Relaxed structures: PtGa with Ag on 4 of 12 Pt sites

The cell and atoms relaxed within their starting symmetry. The learned potential PET-MAD chose the sites of any additives.

The crystal (Ag4Ga12Pt8), relaxed in r2SCAN:
24
Lattice="7.0851 0.0214 -0.0172 -3.5239 6.067 0.005 -0.0211 -0.0051 8.6618" pbc="T T T"
Ag 3.463 4.066 0.587
Ga -0.126 5.961 0.866
Pt 1.711 1.882 1.603
Ag 5.988 0.534 1.697
Pt -0.939 3.507 1.772
Ga 4.069 2.304 2.619
Ga -2.323 5.519 2.615
Ga 1.71 4.153 2.8
Pt 0.073 5.958 3.487
Ga 0.122 1.986 3.67
Pt 2.972 5.669 4.476
Ag -1.712 3.797 4.617
Pt 2.664 2.586 4.763
Ga 1.761 0.287 5.46
Ga 4.78 1.278 5.468
Ga 0.78 4.504 5.606
Pt 0.069 2.143 6.258
Ga 3.5 4.232 6.564
Ag 2.907 1.704 7.55
Pt -1.195 4.777 7.452
Pt 1.717 5.901 7.636
Ga 5.413 2.365 8.219
Ga 0.615 0.474 8.27
Ga 0.916 3.475 8.406
